Relaxed structures from a DFT study of CH3C(CH2)CH3 adsorbed on Al-terminated Al3Ti(110)

They can include metastable forms and reference structures, such as a clean host or a free molecule. Learned potentials proposed many of the starting structures, and made any amorphous part.

A slab (Al66C4H8Ti18), relaxed in rev-vdW-DF2 with the first 48 atoms held:
96
Lattice="10.842 0 0 -2.7105 12.9145 0 0 0 25" pbc="T T F"
Al 1.355 2.152 6
Al 4.066 2.152 6
Al 6.776 2.152 6
Al 9.487 2.152 6
Al -1.355 6.457 6
Al 1.355 6.457 6
Al 4.066 6.457 6
Al 6.776 6.457 6
Al -1.355 10.762 6
Al 1.355 10.762 6
Al 4.066 10.762 6
Al 6.776 10.762 6
Al 0 0 7.355
Ti 2.711 0 7.355
Al 5.421 0 7.355
Ti 8.132 0 7.355
Ti 0 4.305 7.355
Al 2.71 4.305 7.355
Ti 5.421 4.305 7.355
Al 8.132 4.305 7.355
Al 0 8.61 7.355
Ti 2.711 8.61 7.355
Al 5.421 8.61 7.355
Ti 8.131 8.61 7.355
Al 1.355 2.152 8.71
Al 4.066 2.152 8.71
Al 6.776 2.152 8.71
Al 9.487 2.152 8.71
Al -1.355 6.457 8.71
Al 1.355 6.457 8.71
Al 4.066 6.457 8.71
Al 6.776 6.457 8.71
Al -1.355 10.762 8.71
Al 1.355 10.762 8.71
Al 4.066 10.762 8.71
Al 6.776 10.762 8.71
Ti 0 0 10.066
Al 2.711 0 10.066
Ti 5.421 0 10.066
Al 8.132 0 10.066
Al 0 4.305 10.066
Ti 2.71 4.305 10.066
Al 5.421 4.305 10.066
Ti 8.132 4.305 10.066
Ti 0 8.61 10.066
Al 2.711 8.61 10.066
Ti 5.421 8.61 10.066
Al 8.131 8.61 10.066
Al 1.359 2.148 11.4
Al 6.776 2.147 11.409
Al 9.498 2.141 11.408
Al 4.064 2.154 11.398
Al 6.771 6.446 11.404
Al 1.349 6.459 11.403
Al 4.056 6.451 11.407
Al 9.484 6.456 11.403
Al 1.345 10.785 11.435
Al 4.063 10.763 11.387
Al 6.781 10.765 11.379
Al -1.345 10.774 11.508
Ti 8.084 8.578 12.747
Ti -0.003 4.31 12.783
Ti 5.42 4.304 12.78
Ti 2.7 8.613 12.772
Ti 5.434 12.913 12.77
Ti 2.743 0.004 12.859
Al 5.456 0.016 12.905
Al 5.389 8.577 12.933
Al -0.023 8.653 12.919
Al 2.706 4.318 12.95
Al 8.13 4.313 12.971
Al -2.693 12.856 12.997
Al 1.345 2.174 14.041
Al 4.095 2.196 14.036
Al 6.685 10.726 14.014
Al 4.082 10.754 14.03
Al 6.791 2.16 14.067
Al 9.493 2.157 14.06
Al 1.34 6.467 14.056
Al 4.048 6.463 14.066
Al 6.759 6.459 14.059
Al 9.467 6.482 14.058
Al 1.456 10.707 14.102
Al -1.57 10.524 14.278
H 0.042 12.8 15.084
C 0.431 11.807 15.455
C -0.751 11.029 16.048
H 1.192 12.129 16.206
H 0.361 9.14 16.255
H -2.009 12.8 16.361
C -0.275 9.82 16.85
C -1.638 11.922 16.916
H -1.121 9.229 17.236
H 8.326 11.375 17.299
H 0.329 10.146 17.722
H -1.072 12.298 17.792

A slab (Al66C4H8Ti18), relaxed in rev-vdW-DF2 with the first 48 atoms held:
96
Lattice="10.842 0 0 -2.7105 12.9145 0 0 0 25" pbc="T T F"
Al 1.355 2.152 6
Al 4.066 2.152 6
Al 6.776 2.152 6
Al 9.487 2.152 6
Al -1.355 6.457 6
Al 1.355 6.457 6
Al 4.066 6.457 6
Al 6.776 6.457 6
Al -1.355 10.762 6
Al 1.355 10.762 6
Al 4.066 10.762 6
Al 6.776 10.762 6
Al 0 0 7.355
Ti 2.711 0 7.355
Al 5.421 0 7.355
Ti 8.132 0 7.355
Ti 0 4.305 7.355
Al 2.71 4.305 7.355
Ti 5.421 4.305 7.355
Al 8.132 4.305 7.355
Al 0 8.61 7.355
Ti 2.711 8.61 7.355
Al 5.421 8.61 7.355
Ti 8.131 8.61 7.355
Al 1.355 2.152 8.71
Al 4.066 2.152 8.71
Al 6.776 2.152 8.71
Al 9.487 2.152 8.71
Al -1.355 6.457 8.71
Al 1.355 6.457 8.71
Al 4.066 6.457 8.71
Al 6.776 6.457 8.71
Al -1.355 10.762 8.71
Al 1.355 10.762 8.71
Al 4.066 10.762 8.71
Al 6.776 10.762 8.71
Ti 0 0 10.066
Al 2.711 0 10.066
Ti 5.421 0 10.066
Al 8.132 0 10.066
Al 0 4.305 10.066
Ti 2.71 4.305 10.066
Al 5.421 4.305 10.066
Ti 8.132 4.305 10.066
Ti 0 8.61 10.066
Al 2.711 8.61 10.066
Ti 5.421 8.61 10.066
Al 8.131 8.61 10.066
Al 1.354 2.152 11.409
Al 4.064 2.154 11.409
Al 6.777 2.153 11.407
Al 9.486 2.152 11.409
Al -1.355 6.458 11.408
Al 1.357 6.456 11.407
Al 4.067 6.458 11.409
Al 6.777 6.458 11.411
Al -1.353 10.761 11.39
Al 1.356 10.763 11.408
Al 4.063 10.763 11.386
Al 6.776 10.762 11.418
Ti 2.708 0.002 12.779
Ti 0 4.306 12.783
Ti 5.421 4.307 12.783
Ti 2.711 8.609 12.779
Ti 8.136 8.614 12.777
Ti 5.417 12.907 12.784
Al 5.417 0.01 12.956
Al 2.71 4.306 12.959
Al 8.131 4.309 12.961
Al 0.004 8.602 12.954
Al 5.427 8.619 12.972
Al 8.123 12.898 12.987
Al -1.343 10.755 14.021
Al 4.049 10.769 14.013
Al 1.353 2.157 14.058
Al 4.064 2.154 14.064
Al 6.776 2.156 14.056
Al 9.484 2.155 14.057
Al 1.356 6.458 14.062
Al 4.068 6.457 14.062
Al 6.779 6.462 14.064
Al 9.484 6.462 14.061
Al 1.354 10.763 14.058
Al 6.771 10.752 14.15
H 7.924 0.102 16.48
H 10.554 0.312 16.532
H 5.849 9.584 16.641
H 7.704 9.71 16.667
C 6.738 10.217 16.711
H 4.479 11.52 17.122
C 6.645 11.526 17.058
H -2.049 11.824 17.103
C 5.327 12.21 17.23
C 7.858 12.382 17.246
H 5.271 12.688 18.221
H 7.862 12.827 18.255

A slab (Al66C4H8Ti18), relaxed in rev-vdW-DF2 with the first 48 atoms held:
96
Lattice="10.842 0 0 -2.7105 12.9145 0 0 0 25" pbc="T T F"
Al 1.355 2.152 6
Al 4.066 2.152 6
Al 6.776 2.152 6
Al 9.487 2.152 6
Al -1.355 6.457 6
Al 1.355 6.457 6
Al 4.066 6.457 6
Al 6.776 6.457 6
Al -1.355 10.762 6
Al 1.355 10.762 6
Al 4.066 10.762 6
Al 6.776 10.762 6
Al 0 0 7.355
Ti 2.711 0 7.355
Al 5.421 0 7.355
Ti 8.132 0 7.355
Ti 0 4.305 7.355
Al 2.71 4.305 7.355
Ti 5.421 4.305 7.355
Al 8.132 4.305 7.355
Al 0 8.61 7.355
Ti 2.711 8.61 7.355
Al 5.421 8.61 7.355
Ti 8.131 8.61 7.355
Al 1.355 2.152 8.71
Al 4.066 2.152 8.71
Al 6.776 2.152 8.71
Al 9.487 2.152 8.71
Al -1.355 6.457 8.71
Al 1.355 6.457 8.71
Al 4.066 6.457 8.71
Al 6.776 6.457 8.71
Al -1.355 10.762 8.71
Al 1.355 10.762 8.71
Al 4.066 10.762 8.71
Al 6.776 10.762 8.71
Ti 0 0 10.066
Al 2.711 0 10.066
Ti 5.421 0 10.066
Al 8.132 0 10.066
Al 0 4.305 10.066
Ti 2.71 4.305 10.066
Al 5.421 4.305 10.066
Ti 8.132 4.305 10.066
Ti 0 8.61 10.066
Al 2.711 8.61 10.066
Ti 5.421 8.61 10.066
Al 8.131 8.61 10.066
Al 1.356 2.153 11.409
Al 4.067 2.153 11.411
Al 6.776 2.153 11.408
Al 9.489 2.151 11.407
Al -1.355 6.458 11.408
Al 1.353 6.459 11.387
Al 4.065 6.457 11.418
Al 6.779 6.456 11.39
Al -1.357 10.764 11.409
Al 1.356 10.763 11.407
Al 4.065 10.762 11.41
Al 6.775 10.762 11.409
Ti 2.71 0.002 12.783
Ti 8.132 0.001 12.783
Ti 0.001 4.304 12.779
Ti 5.426 4.309 12.777
Ti 2.707 8.602 12.784
Ti 8.129 8.611 12.779
Al 0 0.001 12.959
Al 5.421 0.004 12.961
Al 2.716 4.314 12.972
Al 8.136 4.296 12.954
Al -0.004 8.62 12.956
Al 5.413 8.593 12.988
Al 6.789 6.45 14.02
Al 1.339 6.464 14.014
Al 1.357 2.152 14.062
Al 4.068 2.156 14.063
Al 6.774 2.157 14.061
Al 9.488 2.153 14.062
Al 4.061 6.445 14.149
Al 9.485 6.458 14.058
Al -1.357 10.763 14.064
Al 1.356 10.766 14.056
Al 4.063 10.765 14.058
Al 6.774 10.766 14.059
H 2.593 8.746 16.491
H 5.23 8.863 16.54
H 3.105 5.292 16.634
H 4.962 5.35 16.651
C 4.016 5.892 16.703
C 3.971 7.202 17.056
H 1.807 7.274 17.128
H 6.13 7.42 17.095
C 2.68 7.933 17.236
C 5.216 8.012 17.246
H 2.646 8.408 18.23
H 5.24 8.446 18.259

A slab (Al66C4H8Ti18), relaxed in rev-vdW-DF2 with the first 48 atoms held:
96
Lattice="10.842 0 0 -2.7105 12.9145 0 0 0 25" pbc="T T F"
Al 1.355 2.152 6
Al 4.066 2.152 6
Al 6.776 2.152 6
Al 9.487 2.152 6
Al -1.355 6.457 6
Al 1.355 6.457 6
Al 4.066 6.457 6
Al 6.776 6.457 6
Al -1.355 10.762 6
Al 1.355 10.762 6
Al 4.066 10.762 6
Al 6.776 10.762 6
Al 0 0 7.355
Ti 2.711 0 7.355
Al 5.421 0 7.355
Ti 8.132 0 7.355
Ti 0 4.305 7.355
Al 2.71 4.305 7.355
Ti 5.421 4.305 7.355
Al 8.132 4.305 7.355
Al 0 8.61 7.355
Ti 2.711 8.61 7.355
Al 5.421 8.61 7.355
Ti 8.131 8.61 7.355
Al 1.355 2.152 8.71
Al 4.066 2.152 8.71
Al 6.776 2.152 8.71
Al 9.487 2.152 8.71
Al -1.355 6.457 8.71
Al 1.355 6.457 8.71
Al 4.066 6.457 8.71
Al 6.776 6.457 8.71
Al -1.355 10.762 8.71
Al 1.355 10.762 8.71
Al 4.066 10.762 8.71
Al 6.776 10.762 8.71
Ti 0 0 10.066
Al 2.711 0 10.066
Ti 5.421 0 10.066
Al 8.132 0 10.066
Al 0 4.305 10.066
Ti 2.71 4.305 10.066
Al 5.421 4.305 10.066
Ti 8.132 4.305 10.066
Ti 0 8.61 10.066
Al 2.711 8.61 10.066
Ti 5.421 8.61 10.066
Al 8.131 8.61 10.066
Al 1.353 2.15 11.408
Al 4.066 2.152 11.409
Al 6.775 2.153 11.41
Al 9.486 2.153 11.41
Al -1.354 6.458 11.386
Al 1.355 6.457 11.409
Al 4.064 6.455 11.385
Al 6.776 6.457 11.419
Al -1.355 10.762 11.41
Al 1.358 10.764 11.408
Al 4.067 10.762 11.41
Al 6.778 10.761 11.412
Ti 8.132 -0.001 12.784
Ti -0.001 4.304 12.78
Ti 5.417 4.308 12.78
Ti 2.712 8.61 12.776
Ti 8.136 8.604 12.778
Ti 0 12.913 12.785
Al 2.707 4.293 12.957
Al 8.124 4.316 12.981
Al 0.005 8.62 12.954
Al 5.428 8.598 12.981
Al -2.711 12.911 12.962
Al 2.711 12.913 12.96
Al 4.055 6.449 14.008
Al -1.338 6.465 14.013
Al 1.354 2.149 14.064
Al 9.485 2.149 14.063
Al 4.066 2.15 14.06
Al 6.774 2.152 14.061
Al 1.359 6.457 14.058
Al 6.775 6.453 14.147
Al -1.357 10.758 14.063
Al 1.358 10.761 14.064
Al 4.067 10.763 14.062
Al 6.779 10.758 14.065
H 4.562 4.776 16.616
H 7.953 5.652 16.722
H 7.691 7.499 16.736
C 7.262 6.496 16.795
H 4.135 7.366 16.75
H 6.132 4.149 17.178
C 5.97 6.307 17.154
H 5.513 8.427 17.159
C 5.388 4.941 17.333
C 5.04 7.46 17.378
H 4.955 4.837 18.342
H 4.687 7.464 18.423

A slab (Al66C4H8Ti18), relaxed in rev-vdW-DF2 with the first 48 atoms held:
96
Lattice="10.842 0 0 -2.7105 12.9145 0 0 0 25" pbc="T T F"
Al 1.355 2.152 6
Al 4.066 2.152 6
Al 6.776 2.152 6
Al 9.487 2.152 6
Al -1.355 6.457 6
Al 1.355 6.457 6
Al 4.066 6.457 6
Al 6.776 6.457 6
Al -1.355 10.762 6
Al 1.355 10.762 6
Al 4.066 10.762 6
Al 6.776 10.762 6
Al 0 0 7.355
Ti 2.711 0 7.355
Al 5.421 0 7.355
Ti 8.132 0 7.355
Ti 0 4.305 7.355
Al 2.71 4.305 7.355
Ti 5.421 4.305 7.355
Al 8.132 4.305 7.355
Al 0 8.61 7.355
Ti 2.711 8.61 7.355
Al 5.421 8.61 7.355
Ti 8.131 8.61 7.355
Al 1.355 2.152 8.71
Al 4.066 2.152 8.71
Al 6.776 2.152 8.71
Al 9.487 2.152 8.71
Al -1.355 6.457 8.71
Al 1.355 6.457 8.71
Al 4.066 6.457 8.71
Al 6.776 6.457 8.71
Al -1.355 10.762 8.71
Al 1.355 10.762 8.71
Al 4.066 10.762 8.71
Al 6.776 10.762 8.71
Ti 0 0 10.066
Al 2.711 0 10.066
Ti 5.421 0 10.066
Al 8.132 0 10.066
Al 0 4.305 10.066
Ti 2.71 4.305 10.066
Al 5.421 4.305 10.066
Ti 8.132 4.305 10.066
Ti 0 8.61 10.066
Al 2.711 8.61 10.066
Ti 5.421 8.61 10.066
Al 8.131 8.61 10.066
Al 1.353 2.149 11.405
Al 4.062 2.16 11.409
Al 6.779 2.16 11.407
Al 9.487 2.155 11.401
Al 1.355 6.464 11.407
Al 4.065 6.461 11.408
Al 6.775 6.459 11.406
Al 9.484 6.454 11.399
Al 1.353 10.763 11.379
Al 4.065 10.762 11.378
Al -1.362 10.749 11.481
Al 6.78 10.758 11.473
Ti 8.109 0.019 12.749
Ti 8.133 8.573 12.741
Ti 2.725 0.007 12.763
Ti 0.001 4.302 12.788
Ti 5.42 4.315 12.787
Ti 2.714 8.617 12.77
Al 5.417 0.037 12.937
Al -0.002 8.64 12.95
Al 8.128 12.849 12.935
Al 2.711 4.306 12.972
Al 8.132 4.31 12.966
Al 5.431 8.646 12.978
Al 1.395 10.791 14.017
Al 4.029 10.795 14.012
Al 1.357 2.135 14.054
Al 9.483 2.132 14.05
Al 4.061 2.152 14.066
Al 6.775 2.155 14.063
Al -1.347 6.469 14.052
Al 1.359 6.461 14.062
Al 4.066 6.466 14.062
Al 6.777 6.473 14.059
Al 6.675 10.838 14.248
Al -1.248 10.841 14.264
H 8.895 9.185 16.061
C -2.013 10.288 16.05
C 7.362 10.741 16.177
H 7.911 12.867 16.233
H 6.534 8.75 16.581
C 7.296 12.139 16.791
H 6.267 12.533 16.832
H -1.39 10.66 16.89
C 6.532 9.765 17.012
H 5.48 10.09 17.101
H 7.689 12.112 17.828
H 6.945 9.691 18.038
